Relaxed crystal structures

BiCr2O5 (P21/c), relaxed in r2SCAN:
{"group": "P2_1/c", "cell": {"a": 5.817, "b": 8.482, "c": 7.615, "beta": 91.52}, "sites": [["Bi", "4e", 0.0053, 0.1723, 0.337], ["Cr", "4e", 0.2592, 0.5016, 0.5072], ["Cr", "4e", 0.4912, 0.1414, 0.6172], ["O", "4e", 0.0028, 0.057, 0.8446], ["O", "4e", 0.2456, 0.2051, 0.1227], ["O", "4e", 0.2744, 0.7183, 0.4043], ["O", "4e", 0.3096, 0.0337, 0.4618], ["O", "4e", 0.4854, 0.0783, 0.8384]]}

BiCrGeO5 (Pbam), relaxed in r2SCAN:
{"group": "Pbam", "cell": {"a": 7.601, "b": 8.46, "c": 5.803}, "sites": [["Bi", "4g", 0.1625, 0.328, 0], ["Cr", "4e", 0, 0, 0.2597], ["Ge", "4h", 0.1165, 0.6413, 0.5], ["O", "4f", 0, 0.5, 0.2965], ["O", "4g", 0.1584, 0.0522, 0], ["O", "4h", 0.1608, 0.0801, 0.5], ["O", "8i", 0.1133, 0.7876, 0.2629]]}

BiCr2O5 (P212121), relaxed in r2SCAN:
{"group": "P2_12_12_1", "cell": {"a": 6.866, "b": 5.987, "c": 9.172}, "sites": [["Bi", "4a", 0.0378, 0.199, 0.4156], ["Cr", "4a", -0.0092, -0.0085, 0.7532], ["Cr", "4a", 0.7709, 0.7503, 0.4992], ["O", "4a", 0.6524, 0.7489, 0.3277], ["O", "4a", 0.0176, 0.8173, 0.4066], ["O", "4a", 0.8423, 0.485, 0.5722], ["O", "4a", 0.796, 1.009, 0.5922], ["O", "4a", 0.1355, 0.2306, 0.6479]]}

Bi2Tc2O7 (Ima2), relaxed in r2SCAN:
{"group": "Ima2", "cell": {"a": 10.374, "b": 7.669, "c": 7.387}, "sites": [["Bi", "4a", 0, 0, 0], ["Bi", "4b", 0.25, 0.1842, 0.3109], ["Tc", "4a", 0, 0, 0.5391], ["Tc", "4b", 0.25, 0.7473, 0.2893], ["O", "4b", 0.25, 0.6578, 0.5382], ["O", "8c", 0.0984, 0.2299, 0.5258], ["O", "8c", 0.1116, 0.5731, 0.2441], ["O", "8c", 0.1225, 0.558, 0.8352]]}

Bi2Fe2O7 (Ima2), relaxed in r2SCAN:
{"group": "Ima2", "cell": {"a": 10.065, "b": 7.459, "c": 7.215}, "sites": [["Bi", "4a", 0, 0, 0.005], ["Bi", "4b", 0.25, 0.1757, 0.3155], ["Fe", "4a", 0, 0, 0.5479], ["Fe", "4b", 0.25, 0.743, 0.3161], ["O", "4b", 0.25, 0.6576, 0.5465], ["O", "8c", 0.0999, 0.2265, 0.5338], ["O", "8c", 0.1163, 0.5797, 0.255], ["O", "8c", 0.1244, 0.5784, 0.8491]]}

Bi2Ge2O7 (Ima2), no spin, relaxed in r2SCAN:
{"group": "Ima2", "cell": {"a": 10.001, "b": 7.517, "c": 7.132}, "sites": [["Bi", "4a", 0, 0, 0.005], ["Bi", "4b", 0.25, 0.1728, 0.3162], ["Ge", "4a", 0, 0, 0.544], ["Ge", "4b", 0.25, 0.7434, 0.2927], ["O", "4b", 0.25, 0.6536, 0.5454], ["O", "8c", 0.0932, 0.218, 0.5336], ["O", "8c", 0.1128, 0.5766, 0.2442], ["O", "8c", 0.1213, 0.5723, 0.8508]]}

Bi5Mn7O18 (P-1), relaxed in r2SCAN:
{"group": "P-1", "cell": {"a": 6.154, "b": 6.111, "c": 12.408, "alpha": 105.33, "beta": 75.25, "gamma": 120.53}, "sites": [["Bi", "2i", 0.3222, 0.669, 0.0173], ["Bi", "1h", 0.5, 0.5, 0.5], ["Bi", "2i", 0.8427, 0.1547, 0.4706], ["Mn", "1a", 0, 0, 0], ["Mn", "2i", 0.2383, 0.4026, 0.243], ["Mn", "2i", 0.6044, 0.091, 0.242], ["Mn", "2i", 0.9116, 0.7216, 0.2431], ["O", "2i", 0.9133, 0.0832, 0.2682], ["O", "2i", 0.27, 0.7439, 0.2182], ["O", "2i", 0.5798, 0.4083, 0.2398], ["O", "2i", 0.2451, 0.3064, 0.0855], ["O", "2i", 0.7128, 0.0502, 0.0862], ["O", "2i", 0.9605, 0.7032, 0.0878], ["O", "2i", 0.2149, 0.5003, 0.4018], ["O", "2i", 0.5058, 0.1201, 0.3997], ["O", "2i", 0.8845, 0.7728, 0.4013]]}

BiMn3O6 (P-1), relaxed in r2SCAN:
{"group": "P-1", "cell": {"a": 5.873, "b": 6.03, "c": 11.603, "alpha": 88.83, "beta": 90.53, "gamma": 121.85}, "sites": [["Bi", "2i", 0.3313, 0.6634, 0.0232], ["Bi", "1b", 0, 0, 0.5], ["Mn", "1a", 0, 0, 0], ["Mn", "2i", 0.3296, 0.6662, 0.5005], ["Mn", "2i", 0.3437, 0.3119, 0.2528], ["Mn", "2i", 0.6678, 0.9922, 0.2533], ["Mn", "2i", 0.9888, 0.6703, 0.2547], ["O", "2i", -0.0002, -0.006, 0.2844], ["O", "2i", 0.3275, 0.6509, 0.2233], ["O", "2i", 0.6769, 0.3225, 0.2332], ["O", "2i", 0.2875, 0.2744, 0.0865], ["O", "2i", 0.7298, 0.0011, 0.0891], ["O", "2i", 0.9953, 0.7386, 0.0925], ["O", "2i", 0.3925, 0.368, 0.4092], ["O", "2i", 0.6125, -0.0218, 0.4095], ["O", "2i", 0.0005, 0.6246, 0.4153]]}

Bi5Fe7O18 (C2), relaxed in r2SCAN:
{"group": "C2", "cell": {"a": 16.14, "b": 12.385, "c": 11.806, "beta": 132.98}, "sites": [["Bi", "2a", 0, 0.122, 0], ["Bi", "2b", 0, 0.3514, 0.5], ["Bi", "4c", 0.9334, -0.0216, 0.6774], ["Bi", "4c", 0.9417, 0.4911, 0.6985], ["Bi", "4c", 0.2512, -0.0061, 0.8105], ["Bi", "4c", 0.2493, 0.4896, 0.815], ["Fe", "2a", 0, 0.3689, 0], ["Fe", "2a", 0, 0.6236, 0], ["Fe", "2a", 0, 0.8554, 0], ["Fe", "2b", 0, 0.1062, 0.5], ["Fe", "2b", 0, 0.8514, 0.5], ["Fe", "2b", 0, 0.6177, 0.5], ["Fe", "4c", 0.1004, 0.2363, 0.8404], ["Fe", "4c", 0.0969, 0.7364, 0.8392], ["Fe", "4c", 0.2641, 0.2356, 0.6663], ["Fe", "4c", 0.2536, 0.7453, 0.6549], ["O", "4c", 0.0259, 0.7368, 0.9128], ["O", "4c", 0.0258, 0.2632, 0.9064], ["O", "4c", 0.0484, 0.4975, 0.9435], ["O", "4c", 0.0461, 0.9703, 0.932], ["O", "4c", 0.184, 0.1116, 0.2337], ["O", "4c", 0.168, 0.3687, 0.2087], ["O", "4c", 0.16, 0.6071, 0.214], ["O", "4c", 0.171, 0.8631, 0.2078], ["O", "4c", 0.2512, 0.2222, 0.0026], ["O", "4c", 0.1104, 0.7409, 0.5846], ["O", "4c", 0.1255, 0.2078, 0.6053], ["O", "4c", 0.1057, -0.0198, 0.5603], ["O", "4c", 0.1112, 0.4989, 0.565], ["O", "4c", 0.9388, 0.3747, 0.2595], ["O", "4c", 0.9662, 0.1092, 0.2922], ["O", "4c", 0.96, 0.6128, 0.2934], ["O", "4c", 0.9541, 0.8636, 0.288], ["O", "4c", 0.2528, 0.2525, 0.5041]]}
